Relaxed surfaces of Al4Na11AgF24 (R3)

Miller indices refer to the conventional cell with roughly a = 11.0 Å, c = 13.7 Å. A slab's termination, or an adsorbate's site, needn't be the most stable one. Unless it was free, the lattice is the bulk crystal's, which may come from another functional.

A (0001) slab (3 Ag, 12 Al, 72 F and 33 Na atoms), relaxed in r2SCAN with the first 44 atoms held:
120
Lattice="11.0291 0 0 -5.5146 9.5515 0 0 0 28.306" pbc="T T F"
Na 0 6.368 11.841
Na 2.752 1.565 11.937
Na 8.298 1.601 11.937
Na 5.494 6.385 11.937
Ag 5.515 3.184 13.032
F 1.292 5.024 13.04
F -1.81 5.92 13.04
F 0.517 8.159 13.04
F 4.081 0.213 13.059
F 9.578 0.182 13.073
F 6.479 1.069 13.068
F 0.884 1.166 13.073
F 3.201 3.406 13.068
F 8.804 3.428 13.059
F 6.864 5.076 13.068
F 3.659 5.91 13.059
F 6.083 8.203 13.073
Na 0.002 3.22 13.311
Na -2.727 7.939 13.311
Na 2.725 7.944 13.311
Al 0 0 14.149
Al -2.717 4.799 14.146
Al 2.717 4.799 14.146
Al 0 9.505 14.146
F 1.741 3.64 15.132
F -1.222 4.538 15.117
F -3.233 6.224 15.132
F 2.196 6.224 15.117
F -0.974 8.341 15.117
F 1.492 9.24 15.132
F 5.005 1.338 15.173
F -0.56 1.401 15.155
F 7.368 3.665 15.173
F 4.171 4.548 15.173
F 4.582 8.366 15.155
F -4.021 9.336 15.155
Na 2.777 1.636 15.61
Na 8.224 1.587 15.61
Na 5.543 6.328 15.61
Na 0 6.368 15.633
Na 5.515 3.184 16.369
Na -0.021 3.202 16.465
Na 2.752 7.933 16.465
Na -2.731 7.969 16.465
Na 5.573 0.549 8.054
Na 3.204 4.45 8.054
Na 7.767 4.552 8.054
F 6.782 2.392 8.173
F 4.195 2.482 8.173
F 5.566 4.677 8.173
F 0.272 1.82 8.418
F -4.074 8.406 8.418
F 3.802 8.877 8.418
F 1.063 4.299 8.522
F -2.323 6.481 8.522
F 1.26 8.323 8.522
Na 2.31 1.108 8.675
Na 8.915 1.446 8.675
F -1.453 3.631 8.676
Ag 0 6.368 8.666
F 3.097 6.478 8.676
Na 5.319 6.997 8.675
F -1.644 8.994 8.676
Al 5.515 3.184 9.282
Al 0.056 3.172 9.549
Al -2.796 7.917 9.549
Al 2.74 8.014 9.549
F 5.349 1.689 10.243
F 6.892 3.788 10.243
F 4.303 4.075 10.243
F 7.871 0.005 10.426
F 1.583 2.733 10.426
F 7.09 6.814 10.426
F -0.932 2.052 10.62
F 4.203 7.719 10.62
F -3.272 9.332 10.62
F -0.25 4.532 10.707
F 1.715 7.069 10.707
F -1.464 7.502 10.707
Na 0 0 11.119
Na 2.457 4.842 11.103
Na -2.55 5.003 11.103
Na 0.093 9.258 11.103
Ag 0 0 17.531
F 8.739 0.255 17.59
F 1.366 1.856 17.59
F 6.439 7.44 17.59
F 3.311 0.2 17.68
F 6.784 1.84 17.692
F 3.716 2.757 17.692
F 9.201 2.767 17.68
F 0.515 4.971 17.679
F 6.044 4.955 17.692
F -1.467 6.62 17.679
F 4.032 6.584 17.68
F 0.952 7.512 17.679
Na 5.546 0.019 18.429
Na 2.758 4.739 18.429
Na 8.24 4.793 18.429
Al 2.785 1.588 18.758
Al 8.262 1.618 18.758
Al 5.497 6.346 18.758
Al 0 6.368 18.776
Na -0.026 3.302 19.495
Na -2.642 7.923 19.495
Na 2.668 7.878 19.495
Na 5.515 3.184 19.62
F 1.818 0.358 19.701
F 7.423 0.382 19.717
F 4.24 1.366 19.741
F 9.81 1.395 19.701
F 2.134 2.932 19.717
F 7.726 2.989 19.741
F -0.989 5.23 19.72
F 4.577 5.196 19.741
F 1.48 6.08 19.72
F 6.987 6.238 19.717
F -0.491 7.793 19.72
F 4.916 7.798 19.701
Na 0 0 20.776

A (0001) slab (3 Ag, 12 Al, 72 F and 33 Na atoms), relaxed in r2SCAN with the first 40 atoms held:
120
Lattice="11.0291 0 0 -5.5146 9.5515 0 0 0 27.6664" pbc="T T F"
Na 0 6.368 11.937
Na 2.752 1.565 12.034
Na 8.298 1.601 12.034
Na 5.494 6.385 12.034
Ag 5.515 3.184 13.128
F 1.292 5.024 13.136
F -1.81 5.92 13.136
F 0.517 8.159 13.136
F 4.081 0.213 13.155
F 9.578 0.182 13.169
F 6.479 1.069 13.164
F 0.884 1.166 13.169
F 3.201 3.406 13.164
F 8.804 3.428 13.155
F 6.864 5.076 13.164
F 3.659 5.91 13.155
F 6.083 8.203 13.169
Na 0.002 3.22 13.408
Na -2.727 7.939 13.408
Na 2.725 7.944 13.408
Al 0 0 14.245
Al -2.717 4.799 14.242
Al 2.717 4.799 14.242
Al 0 9.505 14.242
F 1.741 3.64 15.229
F -1.222 4.538 15.213
F -3.233 6.224 15.229
F 2.196 6.224 15.213
F -0.974 8.341 15.213
F 1.492 9.24 15.229
F 5.005 1.338 15.27
F -0.56 1.401 15.251
F 7.368 3.665 15.27
F 4.171 4.548 15.27
F 4.582 8.366 15.251
F -4.021 9.336 15.251
Na 2.777 1.636 15.706
Na 8.224 1.587 15.706
Na 5.543 6.328 15.706
Na 0 6.368 15.729
Na 0 0 7.562
Na 5.429 0.381 7.936
Na 7.985 4.511 7.936
Na 3.13 4.659 7.936
F 6.62 2.213 7.982
F 4.121 2.712 7.982
F 5.802 4.627 7.982
F -1.335 3.327 8.427
F 3.301 6.732 8.427
F -1.966 9.044 8.427
F 0.679 1.784 8.458
F 1.078 4.299 8.509
F -2.331 6.468 8.509
F -4.309 8.072 8.458
F 1.253 8.336 8.509
F 3.631 9.247 8.458
Ag 0 6.368 8.737
Na 2.734 1.453 9.127
Na 8.404 1.641 9.127
Al 5.515 3.184 9.069
Na 5.406 6.457 9.127
Al 0.099 3.142 9.519
Al -2.843 7.895 9.519
Al 2.744 8.066 9.519
F 5.066 1.715 10.039
F 7.011 3.53 10.039
F 4.467 4.307 10.039
F -0.884 1.976 10.529
F 1.592 2.873 10.546
F -3.823 6.737 10.546
F 4.246 7.798 10.529
F -3.361 9.329 10.529
F 2.231 9.494 10.546
F -0.459 4.521 10.555
F 1.829 6.894 10.555
F -1.37 7.688 10.555
Na 2.613 4.809 11.325
Na -2.656 4.884 11.325
Na 0.043 9.41 11.325
Na 0 0 11.36
Na 5.515 3.184 16.622
Na -0.043 3.246 16.742
Na 2.725 7.891 16.742
Na -2.682 7.966 16.742
F 3.422 0.339 17.644
F 8.743 0.295 17.591
F 1.398 1.832 17.591
F 9.025 2.794 17.644
F 0.728 5.106 17.629
F -1.457 6.368 17.629
F 4.097 6.419 17.644
F 6.402 7.425 17.591
F 0.729 7.629 17.629
F 6.698 1.768 17.788
F 3.697 2.866 17.788
F 6.149 4.917 17.788
Ag 0 0 18.146
Na -2.731 4.769 18.615
Na 2.75 4.803 18.615
Na -0.02 9.532 18.615
Al 2.79 1.627 18.792
Al 8.225 1.603 18.792
Al 5.529 6.321 18.792
Al 0 6.368 18.75
F 1.855 0.385 19.682
F 9.768 1.414 19.682
F -0.763 5.065 19.716
F 1.51 6.358 19.716
F -0.747 7.68 19.716
F 4.921 7.753 19.682
F 7.41 0.349 19.774
F 4.226 1.409 19.823
F 2.112 2.96 19.774
F 7.695 2.955 19.823
Na 5.515 3.184 19.766
F 4.622 5.187 19.823
F 7.022 6.243 19.774
Na -0.004 3.095 20.239
Na -2.832 8.007 20.239
Na 2.836 8.001 20.239

A (02-21) slab (3 Ag, 12 Al, 72 F and 33 Na atoms), relaxed in r2SCAN with the first 44 atoms held:
120
Lattice="11.0291 0 0 -5.5146 9.5982 0 0 0 28.3592" pbc="T T F"
Na 5.494 0.085 11.931
Na -2.731 4.882 11.938
Na 5.515 9.587 11.915
Na 2.752 4.87 11.973
F 9.22 0.971 12.735
F 0.884 5.808 12.726
F 3.659 0.986 12.751
F 6.479 5.772 12.815
F 2.196 3.031 13.137
F 7.796 3.046 13.143
Na 2.777 8.358 13.124
Na 5.543 3.531 13.203
Na 0 3.566 13.173
F -0.56 7.85 13.195
Na -2.805 8.342 13.17
F 5.005 7.847 13.26
F 6.864 0.718 13.541
F 1.292 0.674 13.58
F 4.081 5.479 13.62
F -1.452 5.482 13.654
Al 2.717 1.642 14.16
Al 8.312 1.642 14.159
Al 0 6.437 14.183
Al 5.515 6.418 14.226
F -1.222 2.472 14.728
F 4.171 2.529 14.737
F 1.493 7.314 14.719
F -4.023 7.261 14.803
F 3.201 0.164 15.116
F 8.804 0.162 15.093
F 6.032 4.929 15.129
F 0.568 4.974 15.098
Ag 5.515 0.056 15.314
Na 0.002 0.332 15.372
Na -2.79 5.113 15.422
Na 2.787 5.112 15.426
F 1.741 2.189 15.58
F 7.368 2.236 15.57
F 4.541 6.948 15.646
F -0.933 6.993 15.635
Na 5.515 3.204 16.421
Na -0.021 3.3 16.436
Na 2.783 8.097 16.444
Na -2.762 8.085 16.478
Na 0.283 6.755 8.005
Na 8.171 1.12 8.062
F 0.595 2.454 8.195
F 2.709 6.847 8.195
F 6.654 2.708 8.296
F -1.644 7.812 8.264
F 1.37 8.998 8.455
Na 0.457 0.265 8.694
Na 4.841 0.338 8.741
Na 3.115 4.728 8.684
F -0.516 4.762 8.731
F -4.229 7.728 8.75
F 4.095 2.601 8.843
Na 8.17 4.581 8.755
F 5.351 4.827 8.917
F 3.856 9.071 9.13
F 2.626 0.233 9.258
F 9.311 2.557 9.262
Al -0.058 3.251 9.628
Al 2.475 7.987 9.586
Al 5.559 3.218 9.658
Al -2.754 8.079 9.666
F 1.055 7.022 9.997
F 1.562 3.932 10.134
F -2.602 6.33 10.211
F 5.809 1.599 10.422
F 0.344 1.745 10.613
F 7.012 3.805 10.557
Ag 5.691 6.492 10.591
Na 2.722 1.974 10.709
F 3.433 6.935 10.728
F -1.315 8.474 10.661
Na 8.077 1.782 11.012
F 2.109 9.104 10.989
F 4.492 3.687 11.097
F -0.829 3.99 11.143
Na -0.518 6.316 11.083
F -3.806 8.386 11.165
F -4.456 9.269 17.294
Na 2.74 1.326 17.368
F 1.116 9.461 17.362
F -1.399 4.629 17.514
F 1.928 5.797 17.545
F -3.37 6.234 17.505
F 4.24 4.776 17.588
Na 5.478 6.689 17.631
Na 8.264 1.682 17.676
F 7.235 3.747 17.79
F -0.401 1.658 17.949
Na -0.139 6.62 17.908
F -1.391 8.938 17.948
F 4.142 8.922 17.944
F 4.93 1.735 18.069
F 2.296 3.307 18.343
Al -2.778 4.974 18.672
Al 0.054 0.074 18.787
Al 5.514 0.162 18.804
Al 2.921 4.958 18.804
F 3.545 6.57 19.348
F 1.56 0.791 19.488
F 6.898 1.048 19.544
F -1.788 6.216 19.479
F 6.079 8.048 19.481
F 0.554 8.208 19.453
Na 6.091 3.152 19.606
Ag -0.017 3.485 19.629
F 8.773 3.611 19.73
Na -2.638 8.282 19.744
F 6.849 5.264 19.777
Na 2.721 8.702 19.759
F 1.624 4.968 20.043
F 4.079 4.176 20.08
F 10.062 0.411 20.175
F 4.403 0.477 20.2
Na 3.033 2.219 20.211
Na 5.221 6.283 20.634

A (10-11) slab (2 Ag, 8 Al, 48 F and 22 Na atoms), relaxed in r2SCAN with the first 30 atoms held:
80
Lattice="7.8131 0 0 -0.0286 7.8131 0 0 0 29.1527" pbc="T T F"
Al 3.842 3.956 11.711
Na 3.829 0.041 11.789
Al 7.78 0.033 11.751
Na 7.728 3.984 11.759
F 4.241 2.198 12.004
F 2.109 3.577 12.062
F 0.414 6.125 12.086
F 6.027 7.456 12.153
F 4.171 4.349 13.435
F 0.35 0.442 13.475
Ag 5.804 2.002 13.713
Na 1.747 2.219 13.89
F 7.506 3.571 13.916
Na 1.734 6.053 13.903
Na 5.611 6.058 13.93
F 3.538 7.401 13.928
F 1.716 4.25 15.223
F 5.602 0.299 15.281
F 3.451 1.73 15.338
F 7.436 5.702 15.294
Na 3.871 3.928 15.632
Al 3.842 0.007 15.675
Na 7.758 0.085 15.702
Al 7.792 3.971 15.675
F 0.396 2.225 15.958
F 4.271 6.084 15.956
F 2.089 7.428 16.02
F 6.067 3.636 16.061
F 4.215 0.364 17.408
F 0.364 4.322 17.399
F 1.483 3.628 7.251
F 5.402 7.539 7.304
F 4.117 1.815 7.696
Na 3.696 3.992 7.713
F 0.2 5.729 7.701
Na 7.635 0.089 7.76
Al 3.953 0.127 8.116
Al 0.034 4.036 8.104
F 2.201 0.34 8.3
F 6.094 4.236 8.266
F 3.611 6.179 8.329
F 7.549 2.273 8.37
F 4.542 0.308 9.748
F 0.633 4.229 9.73
Na 1.731 2.117 9.794
Na 5.653 2.318 9.769
Na 5.585 5.993 9.769
Na 1.742 6.231 9.792
F 3.581 3.504 9.963
F 7.449 7.38 10.02
F 1.693 0.397 11.3
F 5.591 4.263 11.303
F 3.464 5.681 11.347
F 7.338 1.761 11.423
Na 5.822 1.89 17.4
Na 2.048 2.047 17.526
Na 5.683 5.767 17.704
Na 1.676 6.1 17.782
F 7.36 7.344 17.793
F 4.028 3.31 17.885
F 1.612 0.408 19.08
F 7.239 1.714 19.106
F 3.477 5.541 19.072
Na 3.787 0.039 19.549
F 2.139 3.323 19.519
Na 0.004 3.903 19.546
Al 7.661 7.81 19.518
Al 3.854 3.832 19.603
F 5.6 4.336 19.663
F 0.399 6.105 19.827
F 5.94 7.376 19.873
F 4.275 2.157 20.216
F 0.14 0.445 21.232
Na 1.977 1.753 21.287
F 3.642 4.332 21.333
Ag 6.278 2.277 21.404
Na 5.019 6.055 21.36
Na 1.785 5.605 21.491
F 3.209 7.351 21.616
F 0.344 3.503 21.733

A (11-20) slab (2 Ag, 8 Al, 48 F and 22 Na atoms), relaxed in r2SCAN with the first 32 atoms held:
80
Lattice="7.8131 0 0 0.0573 11.0695 0 0 0 26.0499" pbc="T T F"
F 1.729 0.014 11.072
F 1.717 5.6 11.122
Al 0.004 0.006 11.632
Na 3.956 0.038 11.611
Ag 1.981 2.786 11.632
Na 3.914 5.505 11.632
Al 7.806 5.565 11.632
Na 2.201 8.527 11.635
Na 6.111 8.595 11.632
Na 6.037 3.065 11.66
F 6.068 5.444 12.15
F 6.152 10.98 12.2
F 0.388 9.523 12.516
F 0.278 4.04 12.596
F 3.514 7.261 12.925
F 3.544 1.719 12.981
F 0.412 0.951 13.125
F 0.349 6.523 13.124
F 3.598 9.768 13.374
F 3.613 4.252 13.485
F 5.695 8.257 13.828
F 5.675 2.736 13.914
Na 2.173 5.812 14.341
Al 3.971 8.292 14.349
Na 2.184 0.249 14.41
Na 6.018 0.258 14.42
Na 0.056 2.81 14.415
Al 3.942 2.757 14.43
Na 6.05 5.79 14.357
Na 0.055 8.366 14.385
F 2.211 8.221 14.834
F 2.195 2.666 14.921
F 3.337 1.681 7.61
F 3.309 7.221 7.646
F 4.111 4.278 7.868
F 4.094 9.799 7.893
F 5.746 2.343 8.489
F 5.737 7.9 8.52
Al 3.996 2.783 8.801
Al 3.981 8.309 8.841
Na 5.535 0.064 8.898
Na 2.524 5.504 8.876
Na 2.544 11.057 8.852
Na 0.029 2.816 8.978
Na 5.58 5.617 8.983
Na 0.052 8.356 8.973
F 2.208 3.215 9.266
F 2.216 8.749 9.34
F 3.979 1.371 9.972
F 3.982 6.897 10.008
F 7.357 4.608 10.134
F 7.366 10.182 10.111
F 4.472 3.831 10.264
F 4.463 9.362 10.311
F 7.483 7.079 10.706
F 7.499 1.561 10.757
F 4.192 1.169 15.314
F 4.216 6.733 15.264
F 7.521 4.499 15.742
F 7.6 10.041 15.788
F 4.346 9.209 15.86
F 7.281 1.456 16.007
F 4.325 3.619 15.981
F 7.269 6.979 15.971
F 1.75 5.857 16.598
F 1.728 0.355 16.699
Na 3.939 5.516 17.022
Na 1.547 2.666 17.099
Al 7.787 5.667 17.142
Ag 1.751 8.326 17.102
Na 3.966 10.993 17.064
Al 7.753 0.141 17.198
Na 6.38 3.093 17.343
Na 6.486 8.577 17.38
F 6.04 5.403 17.611
F 6.066 10.894 17.61
F 0.464 4.275 18.118
F 0.481 9.839 18.228
F 0.188 6.962 18.331
F 0.107 1.444 18.364
